Relaxed surfaces of Zr4Si7 (P-4m2)

Miller indices refer to the conventional cell with roughly a = 3.7 Å, c = 27.3 Å. A slab's termination, or an adsorbate's site, needn't be the most stable one. Unless it was free, the lattice is the bulk crystal's, which may come from another functional.

A (110) slab (112 Si and 64 Zr atoms), relaxed in r2SCAN:
176
Lattice="5.219 0 0 0 54.6702 0 0 0 25.4381" pbc="T T F"
Si 2.634 22.917 7.294
Si 0.032 16.841 7.369
Si 5.2 10.352 7.451
Si 2.654 4.341 7.58
Zr 2.624 17.684 7.623
Zr 5.201 22.013 7.593
Zr 2.606 9.508 7.73
Zr 0.031 5.159 7.822
Si 5.088 0.208 7.973
Si 2.509 54.63 7.984
Si 1.344 11.927 8.538
Si 3.888 15.29 8.494
Si 1.238 24.337 8.487
Si 3.951 30.426 8.515
Si 1.273 39.334 8.624
Si 3.994 2.739 8.677
Si 3.911 19.853 8.741
Si 3.934 42.79 8.674
Zr 3.939 12.505 8.82
Zr 1.293 14.722 8.79
Si 1.296 19.864 8.77
Zr 3.87 25.071 8.79
Zr 1.346 29.568 8.772
Si 1.28 51.759 8.774
Si 1.327 7.363 8.916
Si 3.93 7.354 8.94
Si 3.973 34.841 8.946
Zr 3.925 40.048 8.854
Zr 1.282 42.07 8.879
Zr 1.369 2.182 9.042
Si 1.365 34.837 8.952
Zr 3.89 52.586 9.013
Si 1.218 47.314 9.131
Si 3.816 47.256 9.129
Si 0.087 31.982 9.639
Si 2.662 37.739 9.76
Si 0.009 27.349 9.866
Si 2.641 27.344 9.879
Si 2.543 44.351 9.851
Si 5.148 50.156 9.9
Zr 2.599 22.068 10.032
Zr 2.687 32.656 9.957
Zr 0.043 36.998 10.016
Si 2.636 16.833 10.091
Zr 0.002 17.691 10.092
Si 0.012 22.875 10.064
Zr 5.162 45.096 10.135
Zr 0.012 9.572 10.195
Si 2.595 10.424 10.174
Zr 2.546 49.46 10.19
Si 5.185 4.371 10.303
Zr 2.61 5.205 10.295
Si 2.606 0.023 10.412
Si 5.213 0.005 10.402
Zr 1.343 25.158 11.227
Zr 3.928 29.538 11.214
Si 1.29 30.402 11.23
Si 1.314 19.896 11.299
Si 3.912 19.875 11.296
Si 3.93 24.39 11.327
Si 3.925 11.927 11.441
Zr 1.3 12.592 11.387
Zr 3.931 14.703 11.362
Si 1.305 15.368 11.395
Si 1.32 34.801 11.378
Si 3.922 34.807 11.367
Si 3.879 39.257 11.39
Zr 1.289 39.974 11.386
Zr 3.913 42.068 11.414
Si 1.325 42.785 11.437
Si 1.314 7.422 11.473
Si 3.922 7.411 11.475
Si 1.285 47.243 11.545
Si 3.924 51.653 11.528
Zr 3.903 2.164 11.611
Si 1.308 2.934 11.628
Si 3.891 47.255 11.55
Zr 1.285 52.509 11.559
Si 0.021 27.347 12.437
Si 2.634 27.348 12.449
Si 2.632 31.847 12.536
Zr 0.005 32.622 12.533
Si 2.628 22.842 12.634
Zr 2.603 36.937 12.616
Si 0.005 37.738 12.647
Si 0.017 16.932 12.702
Zr 2.614 17.741 12.711
Zr 0.01 22.068 12.661
Si 5.202 44.267 12.736
Zr 2.605 45.077 12.727
Zr 2.616 9.602 12.822
Si 5.215 10.403 12.791
Zr 5.209 49.403 12.777
Si 2.591 50.178 12.805
Si 2.587 4.512 12.902
Zr 5.214 5.287 12.905
Si 2.585 0.013 12.989
Si 5.198 0.011 13.001
Zr 1.316 29.499 13.828
Si 3.911 30.269 13.81
Si 1.328 19.92 13.888
Si 3.934 19.908 13.893
Si 1.295 24.318 13.91
Zr 3.934 25.174 13.879
Si 1.34 11.922 14.048
Zr 1.306 14.733 14.024
Si 3.894 15.45 14.002
Si 1.297 34.746 13.963
Si 3.905 34.757 13.965
Si 1.294 39.262 13.997
Si 3.914 42.703 14.043
Si 1.297 7.472 14.071
Si 3.899 7.466 14.06
Zr 3.93 12.639 14.052
Zr 3.919 39.927 14.051
Zr 1.289 42.038 14.076
Si 1.307 47.21 14.142
Si 3.905 47.231 14.139
Si 1.289 51.725 14.111
Zr 1.291 2.203 14.224
Si 3.929 3.067 14.209
Zr 3.876 52.493 14.212
Si 0.006 27.34 15.036
Si 2.613 27.359 15.026
Si 0.034 31.706 15.136
Zr 2.609 32.541 15.143
Zr 2.673 22.125 15.248
Zr 5.207 36.907 15.243
Zr 0.057 17.76 15.303
Si 2.624 37.759 15.264
Si 2.583 44.168 15.347
Zr 5.217 45.026 15.346
Zr 5.177 9.662 15.422
Zr 2.62 49.403 15.406
Si 5.207 50.21 15.374
Zr 2.533 5.321 15.481
Si 0.071 22.821 15.538
Si 2.578 0.009 15.559
Si 5.21 0.014 15.572
Si 2.676 17.016 15.587
Si 2.558 10.404 15.678
Si 5.132 4.647 15.799
Si 1.403 19.921 16.309
Si 4.001 19.979 16.307
Zr 1.329 25.251 16.425
Zr 3.85 29.517 16.396
Si 1.247 7.506 16.492
Si 3.854 7.502 16.486
Si 1.289 34.689 16.498
Si 3.892 34.698 16.522
Zr 1.294 12.713 16.584
Zr 3.937 14.735 16.559
Zr 1.28 39.84 16.618
Zr 3.926 42.057 16.648
Zr 1.349 52.406 16.649
Zr 3.873 2.233 16.666
Si 3.939 24.424 16.664
Si 1.308 47.188 16.697
Si 3.923 47.199 16.668
Si 3.946 11.999 16.815
Si 1.285 15.455 16.764
Si 1.225 30.074 16.761
Si 1.268 3.091 16.923
Si 3.875 39.262 16.9
Si 1.331 42.625 16.944
Si 3.981 51.672 16.951
Si 2.71 27.295 17.454
Si 0.131 27.543 17.465
Zr 5.188 32.494 17.616
Zr 2.613 36.843 17.708
Zr 2.595 45.019 17.815
Zr 0.018 49.348 17.845
Si 2.565 31.676 17.858
Si 0.019 37.687 17.988
Si 5.188 44.176 18.069
Si 2.585 50.252 18.144
